Relaxed structures from a DFT study of SiH3(NMe2) adsorbed on β-Si3N4(0001) with 6.0 F and 6.0 NH per nm²

They can include metastable forms and reference structures, such as a clean host or a free molecule. Learned potentials proposed many of the starting structures, and made any amorphous part.

A slab (C2F9H36N61Si46), relaxed in r2SCAN+rVV10 with the first 60 atoms held:
154
Lattice="13.1581 0 0 -6.5791 11.3953 0 0 0 29" pbc="T T F"
H 10.907 0.976 5
H 6.859 1.361 5
H 1.971 1.461 5
H 4.328 4.775 5
H 0.28 5.159 5
H 8.55 5.26 5
H -2.251 8.573 5
H 6.859 8.957 5
H 1.971 9.058 5
H 4.546 1.866 5.36
H -0.657 2.727 5.36
H 9.268 3.005 5.359
H -2.033 5.664 5.36
H 5.922 6.525 5.36
H 2.689 6.803 5.359
H 4.546 9.463 5.36
H -0.657 10.323 5.36
H -3.89 10.602 5.359
N 8.772 0 6.197
Si 10.487 0.212 6.197
Si 7.731 1.379 6.197
Si 1.52 2.207 6.197
N -0.203 2.392 6.197
N 4.609 2.426 6.197
N 8.752 2.779 6.197
N 2.193 3.798 6.197
Si 3.908 4.011 6.197
Si 1.152 5.177 6.197
Si 8.099 6.006 6.197
N -1.97 6.225 6.197
N 6.376 6.191 6.197
N 2.173 6.577 6.197
N -4.386 7.597 6.197
Si -2.672 7.809 6.197
Si 7.731 8.975 6.197
Si 1.52 9.804 6.197
N -0.203 9.989 6.197
N 4.609 10.023 6.197
N -4.406 10.375 6.197
N 4.386 0 7.649
N 10.985 1.02 7.649
N 1.97 1.372 7.649
N 6.782 1.406 7.649
Si 5.059 1.591 7.649
Si -1.152 2.42 7.649
Si 9.251 3.586 7.649
N -2.193 3.799 7.649
N 4.406 4.818 7.649
N 0.203 5.205 7.649
N 8.549 5.171 7.649
Si -1.52 5.389 7.649
Si 5.427 6.218 7.649
Si 2.672 7.384 7.649
N 4.386 7.597 7.649
N -2.173 8.617 7.649
N 1.97 8.969 7.649
N 6.782 9.003 7.649
Si 5.059 9.188 7.649
Si -1.152 10.017 7.649
Si -3.908 11.183 7.649
N 8.772 -0.001 9.105
Si 10.489 0.202 9.093
Si 7.739 1.385 9.092
Si 1.509 2.212 9.092
N -0.219 2.387 9.105
N 4.621 2.417 9.103
N 8.756 2.794 9.104
N 2.193 3.799 9.104
Si 3.91 4.001 9.092
Si 1.159 5.185 9.093
Si 8.087 6.009 9.093
N -1.959 6.214 9.105
N 6.36 6.184 9.105
N 2.175 6.593 9.103
N -4.387 7.597 9.105
Si -2.67 7.799 9.092
Si 7.738 8.982 9.092
Si 1.51 9.807 9.094
N -0.218 9.983 9.104
N 4.622 10.013 9.103
N -4.404 10.391 9.103
N 10.951 1.024 10.539
N 1.994 1.399 10.536
N 6.794 1.373 10.537
N 4.373 4.825 10.537
N 0.215 5.174 10.539
N 8.571 5.196 10.538
N -2.21 8.625 10.536
N 1.991 8.993 10.539
N 6.792 8.972 10.537
Si 5.077 1.588 10.568
Si -1.163 2.404 10.572
Si 9.243 3.602 10.571
Si -1.502 5.387 10.572
Si 5.417 6.206 10.573
Si 2.665 7.399 10.571
Si 5.074 9.185 10.57
Si -1.164 10.003 10.569
Si -3.913 11.201 10.567
N 4.386 0.001 10.668
N -2.193 3.798 10.674
N 4.386 7.596 10.663
N -0.142 2.351 11.946
N 4.61 2.495 11.943
N 8.688 2.743 11.946
N -1.969 6.299 11.946
N 2.117 6.54 11.947
N -0.146 9.953 11.944
N 4.604 10.089 11.946
N -4.464 10.342 11.942
Si 10.463 0.224 11.983
Si 7.727 1.35 11.982
Si 1.545 2.217 11.981
Si 3.884 4.023 11.978
Si 1.151 5.152 11.983
Si 8.12 6.018 11.981
N 6.435 6.156 11.951
Si -2.696 7.827 11.981
Si 7.729 8.953 11.979
Si 1.54 9.814 11.984
N 2.192 3.797 12.134
N 8.77 7.599 12.136
N 2.191 11.394 12.135
H 4.633 1.97 12.808
H -0.608 2.59 12.813
H 9.143 3.016 12.808
H -1.938 5.777 12.813
H 5.979 6.443 12.812
H 2.605 6.798 12.798
H 4.572 9.533 12.795
H -0.614 10.186 12.811
H -4.027 10.629 12.808
F 10.921 1.071 13.254
F 6.768 1.332 13.257
F 2.045 1.398 13.255
F 4.346 4.85 13.26
F 0.189 5.125 13.255
F 8.629 5.198 13.253
F -2.237 8.667 13.258
F 2.021 9.001 13.267
F 6.78 8.952 13.259
H 4.369 7.605 13.674
H 6.673 4.713 15.039
H 8.031 7.002 15.125
Si 4.58 7.476 15.153
N 5.996 6.642 15.608
H 5.048 4.774 15.732
H 3.389 6.746 15.659
H 4.64 8.866 15.668
C 6.047 5.203 15.795
C 7.265 7.305 15.849
H 7.151 8.386 15.783
H 6.462 4.966 16.782
H 7.637 7.059 16.852

A slab (C2F9H36N61Si46), relaxed in r2SCAN+rVV10 with the first 60 atoms held:
154
Lattice="13.1581 0 0 -6.5791 11.3953 0 0 0 29" pbc="T T F"
H 10.907 0.976 5
H 6.859 1.361 5
H 1.971 1.461 5
H 4.328 4.775 5
H 0.28 5.159 5
H 8.55 5.26 5
H -2.251 8.573 5
H 6.859 8.957 5
H 1.971 9.058 5
H 4.546 1.866 5.36
H -0.657 2.727 5.36
H 9.268 3.005 5.359
H -2.033 5.664 5.36
H 5.922 6.525 5.36
H 2.689 6.803 5.359
H 4.546 9.463 5.36
H -0.657 10.323 5.36
H -3.89 10.602 5.359
N 8.772 0 6.197
Si 10.487 0.212 6.197
Si 7.731 1.379 6.197
Si 1.52 2.207 6.197
N -0.203 2.392 6.197
N 4.609 2.426 6.197
N 8.752 2.779 6.197
N 2.193 3.798 6.197
Si 3.908 4.011 6.197
Si 1.152 5.177 6.197
Si 8.099 6.006 6.197
N -1.97 6.225 6.197
N 6.376 6.191 6.197
N 2.173 6.577 6.197
N -4.386 7.597 6.197
Si -2.672 7.809 6.197
Si 7.731 8.975 6.197
Si 1.52 9.804 6.197
N -0.203 9.989 6.197
N 4.609 10.023 6.197
N -4.406 10.375 6.197
N 4.386 0 7.649
N 10.985 1.02 7.649
N 1.97 1.372 7.649
N 6.782 1.406 7.649
Si 5.059 1.591 7.649
Si -1.152 2.42 7.649
Si 9.251 3.586 7.649
N -2.193 3.799 7.649
N 4.406 4.818 7.649
N 0.203 5.205 7.649
N 8.549 5.171 7.649
Si -1.52 5.389 7.649
Si 5.427 6.218 7.649
Si 2.672 7.384 7.649
N 4.386 7.597 7.649
N -2.173 8.617 7.649
N 1.97 8.969 7.649
N 6.782 9.003 7.649
Si 5.059 9.188 7.649
Si -1.152 10.017 7.649
Si -3.908 11.183 7.649
N 8.771 0 9.104
Si 10.488 0.201 9.092
Si 7.738 1.385 9.092
Si 1.51 2.21 9.092
N -0.218 2.387 9.103
N 4.622 2.416 9.105
N 8.755 2.794 9.103
N 2.193 3.798 9.105
Si 3.91 3.999 9.092
Si 1.16 5.184 9.092
Si 8.089 6.011 9.092
N -1.958 6.215 9.104
N 6.36 6.186 9.104
N 2.177 6.592 9.105
N -4.386 7.598 9.105
Si -2.669 7.8 9.094
Si 7.739 8.983 9.093
Si 1.509 9.807 9.093
N -0.219 9.983 9.103
N 4.621 10.012 9.105
N -4.404 10.392 9.103
N 10.949 1.028 10.536
N 1.992 1.396 10.537
N 6.793 1.375 10.537
N 4.372 4.825 10.537
N 0.214 5.169 10.536
N 8.572 5.197 10.536
N -2.205 8.623 10.539
N 1.991 8.994 10.538
N 6.795 8.972 10.539
Si 5.075 1.589 10.574
Si -1.165 2.407 10.567
Si 9.244 3.603 10.568
Si -1.502 5.386 10.569
Si 5.417 6.204 10.571
Si 2.664 7.401 10.572
Si 5.078 9.186 10.572
Si -1.162 10.004 10.571
Si -3.913 11.197 10.57
N 4.386 0.001 10.664
N -2.194 3.799 10.668
N 4.386 7.597 10.674
N -0.146 2.358 11.942
N 8.692 2.745 11.943
N 6.438 6.152 11.946
N -1.968 6.293 11.944
N 2.108 6.541 11.945
N -0.143 9.959 11.947
N 4.614 10.097 11.946
N -4.46 10.338 11.947
Si 10.466 0.23 11.981
Si 7.732 1.352 11.977
Si 1.54 2.217 11.979
N 4.61 2.497 11.952
Si 3.885 4.025 11.98
Si 1.148 5.148 11.981
Si 8.126 6.017 11.982
Si -2.69 7.823 11.984
Si 7.732 8.95 11.983
Si 1.542 9.816 11.983
N 8.774 0 12.133
N 2.192 3.796 12.136
N -4.384 7.596 12.135
H 4.588 1.96 12.814
H -0.613 2.594 12.808
H 9.136 3.027 12.808
H -1.936 5.771 12.811
H 5.975 6.412 12.808
H 2.546 6.828 12.812
H 4.64 9.574 12.813
H -0.61 10.254 12.799
H -3.963 10.588 12.795
F 10.925 1.072 13.255
F 6.785 1.337 13.258
F 2.015 1.395 13.259
F 4.34 4.879 13.25
F 0.192 5.125 13.258
F 8.621 5.195 13.256
F -2.227 8.647 13.267
F 6.769 8.922 13.254
F 2.046 8.996 13.255
H -2.192 11.382 13.686
H 5.729 3.475 15.004
H 3.074 3.497 15.102
Si 4.397 0.264 15.16
N 4.408 1.917 15.58
H 6.501 2.04 15.687
H -3.414 11.026 15.693
H -0.953 11.006 15.676
H 2.32 2.039 15.758
C 3.198 2.681 15.825
C 5.627 2.686 15.759
H 5.632 3.163 16.747
H 3.224 3.125 16.828

A slab (C2F9H36N61Si46), relaxed in r2SCAN+rVV10 with the first 60 atoms held:
154
Lattice="13.1581 0 0 -6.5791 11.3953 0 0 0 29" pbc="T T F"
H 10.907 0.976 5
H 6.859 1.361 5
H 1.971 1.461 5
H 4.328 4.775 5
H 0.28 5.159 5
H 8.55 5.26 5
H -2.251 8.573 5
H 6.859 8.957 5
H 1.971 9.058 5
H 4.546 1.866 5.36
H -0.657 2.727 5.36
H 9.268 3.005 5.359
H -2.033 5.664 5.36
H 5.922 6.525 5.36
H 2.689 6.803 5.359
H 4.546 9.463 5.36
H -0.657 10.323 5.36
H -3.89 10.602 5.359
N 8.772 0 6.197
Si 10.487 0.212 6.197
Si 7.731 1.379 6.197
Si 1.52 2.207 6.197
N -0.203 2.392 6.197
N 4.609 2.426 6.197
N 8.752 2.779 6.197
N 2.193 3.798 6.197
Si 3.908 4.011 6.197
Si 1.152 5.177 6.197
Si 8.099 6.006 6.197
N -1.97 6.225 6.197
N 6.376 6.191 6.197
N 2.173 6.577 6.197
N -4.386 7.597 6.197
Si -2.672 7.809 6.197
Si 7.731 8.975 6.197
Si 1.52 9.804 6.197
N -0.203 9.989 6.197
N 4.609 10.023 6.197
N -4.406 10.375 6.197
N 4.386 0 7.649
N 10.985 1.02 7.649
N 1.97 1.372 7.649
N 6.782 1.406 7.649
Si 5.059 1.591 7.649
Si -1.152 2.42 7.649
Si 9.251 3.586 7.649
N -2.193 3.799 7.649
N 4.406 4.818 7.649
N 0.203 5.205 7.649
N 8.549 5.171 7.649
Si -1.52 5.389 7.649
Si 5.427 6.218 7.649
Si 2.672 7.384 7.649
N 4.386 7.597 7.649
N -2.173 8.617 7.649
N 1.97 8.969 7.649
N 6.782 9.003 7.649
Si 5.059 9.188 7.649
Si -1.152 10.017 7.649
Si -3.908 11.183 7.649
N 8.772 0 9.104
Si 10.488 0.202 9.092
Si 7.738 1.385 9.091
Si 1.51 2.211 9.091
N -0.218 2.388 9.102
N 4.622 2.414 9.108
N 8.755 2.794 9.103
N 2.194 3.799 9.104
Si 3.911 3.999 9.093
Si 1.16 5.184 9.092
Si 8.089 6.01 9.092
N -1.957 6.215 9.104
N 6.36 6.185 9.104
N 2.177 6.592 9.104
N -4.385 7.597 9.104
Si -2.669 7.8 9.093
Si 7.74 8.983 9.092
Si 1.509 9.807 9.093
N -0.219 9.983 9.105
N 4.622 10.012 9.105
N -4.402 10.391 9.104
N 10.951 1.029 10.534
N 1.994 1.398 10.533
N 6.793 1.373 10.534
N 4.37 4.826 10.538
N 0.215 5.17 10.537
N 8.572 5.197 10.536
N -2.207 8.625 10.538
N 1.994 8.995 10.537
N 6.795 8.968 10.537
Si 5.076 1.59 10.582
Si -1.164 2.409 10.566
Si 9.245 3.604 10.567
Si -1.502 5.388 10.569
Si 5.417 6.203 10.571
Si 2.665 7.4 10.571
Si 5.079 9.185 10.571
Si -1.161 10.004 10.573
Si -3.913 11.198 10.572
N 4.387 0 10.675
N -2.194 3.801 10.668
N 4.387 7.597 10.674
N -0.144 2.362 11.938
N 8.694 2.743 11.941
N 6.439 6.151 11.946
N -1.966 6.297 11.945
N 2.107 6.542 11.945
N -0.14 9.954 11.948
N 4.618 10.098 11.945
N -4.466 10.338 11.946
Si 10.469 0.229 11.979
Si 7.735 1.349 11.971
Si 1.541 2.219 11.973
N 4.613 2.497 11.96
Si 3.888 4.023 11.982
Si 1.149 5.148 11.981
Si 8.126 6.016 11.981
Si -2.692 7.827 11.983
Si 7.73 8.948 11.982
Si 1.546 9.815 11.981
N 2.194 3.797 12.137
N -4.385 7.596 12.135
N 2.199 11.394 12.13
H -0.61 2.596 12.806
H 9.138 3.023 12.806
H -1.938 5.774 12.812
H 5.975 6.407 12.809
H 2.547 6.829 12.811
H 4.644 9.575 12.812
H -0.601 10.218 12.811
H -4.018 10.616 12.812
H 4.632 2.003 12.853
F 6.779 1.327 13.242
F 2.012 1.382 13.242
F 10.927 1.072 13.254
F 4.343 4.877 13.254
F 0.192 5.126 13.258
F 8.622 5.194 13.256
F -2.231 8.662 13.259
F 6.769 8.922 13.255
F 2.049 8.997 13.255
H -0.971 10.988 14.93
H -3.408 11.054 14.936
H 5.755 3.532 15.19
H 3.245 3.608 15.232
N 4.451 1.89 15.356
H 6.549 1.987 15.51
H 2.36 2.101 15.491
Si 4.406 0.177 15.573
C 5.673 2.59 15.742
C 3.266 2.646 15.753
H 3.254 2.849 16.834
H 5.685 2.825 16.816
H -2.183 11.131 17
